Relaxed crystal structures

Ag2Ga (P-62m), relaxed in MS2:
{"group": "P-62m", "cell": {"a": 7.667, "c": 2.879}, "sites": [["Ag", "3f", 0.3623, 0, 0], ["Ag", "3g", 0.6958, 0, 0.5], ["Ga", "1a", 0, 0, 0], ["Ga", "2d", "1/3", "2/3", 0.5]]}
